Relaxed structures: Fd-3m LaPt2(100) on Pnma CaZrO3(010)

1 cell of LaPt2(100) on 1 of CaZrO3(010), with [01-1] along [001]; the film is strained by +4.5% and +1.0% in the plane and −3.5% along its normal. The learned potential PET-MAD placed the film on the substrate, for up to three pairs of terminations. DFT then relaxed up to 6 Å on each side of the interface, with the rest of the substrate held and the rest of the film rigid, and the same atoms of each slab alone.

The interface (10 Ca, 6 La, 30 O, 12 Pt and 10 Zr atoms), relaxed in r2SCAN+rVV10:
68
Lattice="5.572 0 0 0 5.7655 0 0 0 43.2" pbc="T T F"
O 3.321 2.58 6.628
O 5.037 5.459 6.628
Ca 2.929 0.346 6.807
Ca 5.432 3.229 6.808
O 1.045 1.763 8.148
O 1.741 4.645 8.146
Zr 0.021 0.01 8.564
Zr 2.767 2.892 8.564
O 3.823 1.065 8.987
O 4.538 3.946 8.984
O 0.596 0.247 10.606
Ca 5.514 2.579 10.612
O 2.19 3.131 10.606
Ca 2.843 5.461 10.612
O 3.882 1.151 12.136
O 4.475 4.034 12.136
Zr 0 0 12.59
Zr 2.786 2.883 12.59
O 1.096 1.732 13.044
O 1.69 4.615 13.044
Ca 2.711 0.302 14.59
O 3.383 2.644 14.59
Ca 0.075 3.185 14.59
O 4.975 5.527 14.59
O 1.096 1.732 16.135
O 1.69 4.615 16.135
Zr 0 0 16.59
Zr 2.786 2.883 16.59
O 3.882 1.151 17.044
O 4.475 4.034 17.044
O 0.597 0.239 18.589
Ca 5.497 2.581 18.589
O 2.189 3.122 18.589
Ca 2.861 5.464 18.589
O 3.882 1.144 20.126
O 4.479 4.025 20.146
Zr 2.773 2.873 20.58
Zr 0.011 5.763 20.585
O 1.08 1.742 21.047
O 1.704 4.621 21.052
Ca 2.746 0.284 22.618
O 3.35 2.611 22.572
Ca 0.034 3.184 22.602
O 5.009 5.54 22.581
O 1.061 1.752 24.24
O 1.697 4.615 24.202
Zr 5.555 0.019 24.587
Zr 2.798 2.909 24.56
O 4.557 3.938 24.774
O 3.808 1.06 24.869
La 5.544 2.831 26.676
La 2.881 0 26.922
Pt 2.782 2.882 27.468
Pt 0.147 5.719 27.529
Pt 4.253 1.464 29.394
Pt 4.258 4.262 29.406
La 1.414 2.88 30.114
Pt 2.861 5.75 31.222
Pt 0.122 5.756 31.157
La 4.233 2.869 32.148
Pt 1.444 1.409 33.068
Pt 1.449 4.326 33.07
La 4.233 5.754 34.005
Pt 0.06 2.867 34.89
Pt 2.838 2.862 34.886
La 1.443 0 36.298
Pt 4.233 1.309 36.604
Pt 4.231 4.442 36.592

The strained slab of Fd-3m LaPt2(100) alone (6 La and 12 Pt atoms), relaxed in r2SCAN+rVV10:
18
Lattice="5.572 0 0 0 5.7655 0 0 0 23.04" pbc="T T F"
La 5.138 2.887 6.552
Pt 4.747 0.005 6.953
Pt 2.385 2.887 7.548
La 1.833 0.004 7.965
Pt 4.307 1.514 9.277
Pt 4.306 4.257 9.276
La 1.403 2.887 10.181
Pt 0.129 0.001 11.046
Pt 2.873 0.004 11.106
La 4.23 2.887 12.072
Pt 1.441 1.427 12.991
Pt 1.446 4.344 12.994
La 4.231 0.007 13.929
Pt 0.058 2.886 14.813
Pt 2.835 2.881 14.809
La 1.44 0.018 16.222
Pt 4.23 1.328 16.528
Pt 4.228 4.46 16.515

The interface (10 Ca, 6 La, 30 O, 12 Pt and 10 Zr atoms), relaxed in r2SCAN+rVV10:
68
Lattice="5.572 0 0 0 5.7655 0 0 0 44.8" pbc="T T F"
O 3.847 1.101 7.188
O 4.512 3.982 7.186
Zr 5.446 0.007 7.611
Zr 2.91 2.891 7.611
O 1.19 1.575 7.967
O 1.596 4.459 7.967
Ca 2.647 0.253 9.406
Ca 0.138 3.135 9.408
O 3.409 2.646 9.523
O 4.949 5.529 9.523
O 1.104 1.714 11.047
O 1.682 4.597 11.047
Zr 2.782 2.864 11.531
Zr 0.004 5.747 11.532
O 3.882 1.151 11.975
O 4.475 4.034 11.975
O 0.597 0.239 13.521
Ca 5.497 2.581 13.521
O 2.189 3.122 13.521
Ca 2.861 5.464 13.521
O 3.882 1.151 15.066
O 4.475 4.034 15.066
Zr 0 0 15.52
Zr 2.786 2.883 15.52
O 1.096 1.732 15.974
O 1.69 4.615 15.974
Ca 2.711 0.302 17.52
O 3.383 2.644 17.52
Ca 0.075 3.185 17.52
O 4.975 5.527 17.52
O 1.096 1.732 19.065
O 1.69 4.615 19.065
Zr 0 0 19.519
Zr 2.786 2.883 19.519
O 3.882 1.151 19.974
O 4.475 4.034 19.974
O 0.597 0.239 21.514
Ca 5.503 2.577 21.508
O 2.182 3.128 21.506
Ca 2.852 5.466 21.506
O 3.853 1.109 23.098
O 4.501 3.995 23.104
Zr 0.011 0.008 23.541
Zr 2.768 2.885 23.512
O 1.068 1.749 23.934
O 1.711 4.623 23.957
Ca 5.518 3.2 25.341
Ca 2.844 0.304 25.382
O 3.306 2.629 25.49
O 5.066 5.529 25.532
La 2.833 2.981 27.802
La 5.484 0.074 27.986
Pt 0.018 2.96 28.43
Pt 2.663 0.1 28.5
Pt 4.085 1.576 30.439
Pt 4.097 4.367 30.438
La 1.325 2.963 31.137
Pt 2.659 0.084 32.188
Pt 5.493 0.092 32.243
La 4.101 2.974 33.172
Pt 1.313 1.514 34.092
Pt 1.317 4.431 34.094
La 4.102 0.093 35.029
Pt 2.706 2.967 35.909
Pt 5.501 2.972 35.913
La 1.311 0.105 37.322
Pt 4.101 1.414 37.628
Pt 4.099 4.547 37.615

The interface (10 Ca, 6 La, 30 O, 12 Pt and 10 Zr atoms), relaxed in r2SCAN+rVV10:
68
Lattice="5.572 0 0 0 5.7655 0 0 0 44.8" pbc="T T F"
O 3.321 2.58 7.144
O 5.037 5.459 7.145
Ca 2.929 0.346 7.323
Ca 5.432 3.229 7.324
O 1.045 1.763 8.664
O 1.741 4.645 8.662
Zr 0.021 0.01 9.08
Zr 2.767 2.892 9.08
O 3.823 1.065 9.503
O 4.538 3.946 9.5
O 0.596 0.247 11.122
Ca 5.514 2.579 11.128
O 2.19 3.131 11.122
Ca 2.843 5.461 11.128
O 3.882 1.151 12.652
O 4.475 4.034 12.652
Zr 0 0 13.106
Zr 2.786 2.883 13.106
O 1.096 1.732 13.56
O 1.69 4.615 13.56
Ca 2.711 0.302 15.106
O 3.383 2.644 15.106
Ca 0.075 3.185 15.106
O 4.975 5.527 15.106
O 1.096 1.732 16.651
O 1.69 4.615 16.651
Zr 0 0 17.106
Zr 2.786 2.883 17.106
O 3.882 1.151 17.56
O 4.475 4.034 17.56
O 0.597 0.239 19.105
Ca 5.497 2.581 19.105
O 2.189 3.122 19.105
Ca 2.861 5.464 19.105
O 3.881 1.159 20.644
O 4.462 4.028 20.632
Zr 2.776 2.871 21.099
Zr 5.564 5.757 21.095
O 1.083 1.734 21.505
O 1.672 4.602 21.567
O 3.363 2.683 23.146
Ca 0.074 3.159 23.055
O 4.919 5.494 23.069
Ca 2.685 0.236 23.167
O 1.103 1.6 24.412
O 1.473 4.431 24.636
Zr 5.553 0.007 25.035
Zr 2.739 2.823 25.091
O 3.708 1.036 25.392
O 4.177 4.162 25.656
Pt 0.668 1.251 27.376
La 3.245 5.561 27.39
Pt 2.174 3.026 28.677
Pt 4.971 3.002 28.936
La 0.569 5.645 29.715
Pt 3.374 1.544 30.669
Pt 3.376 4.386 30.691
La 0.638 2.855 31.563
Pt 2.01 0.059 32.536
Pt 4.796 0.055 32.531
La 3.4 2.842 33.524
Pt 0.616 4.411 34.42
Pt 0.612 1.498 34.462
La 3.401 5.652 35.287
Pt 2.041 3.034 36.269
Pt 4.764 3.042 36.275
La 0.612 0.052 37.381
Pt 3.404 1.156 37.683

The strained slab of Fd-3m LaPt2(100) alone (6 La and 12 Pt atoms), relaxed in r2SCAN+rVV10:
18
Lattice="5.572 0 0 0 5.7655 0 0 0 24" pbc="T T F"
Pt 0.569 1.113 6.843
La 3.357 5.683 7.171
Pt 1.925 2.977 8.266
Pt 4.785 2.979 8.265
La 0.571 5.634 9.242
Pt 3.357 1.426 10.045
Pt 3.354 4.327 10.129
La 0.569 2.826 11.026
Pt 1.965 0.01 11.996
Pt 4.752 0.006 11.991
La 3.355 2.793 12.984
Pt 0.567 1.449 13.922
Pt 0.572 4.362 13.88
La 3.357 5.603 14.748
Pt 1.997 2.985 15.729
Pt 4.719 2.993 15.735
La 0.568 0.003 16.841
Pt 3.36 1.107 17.144
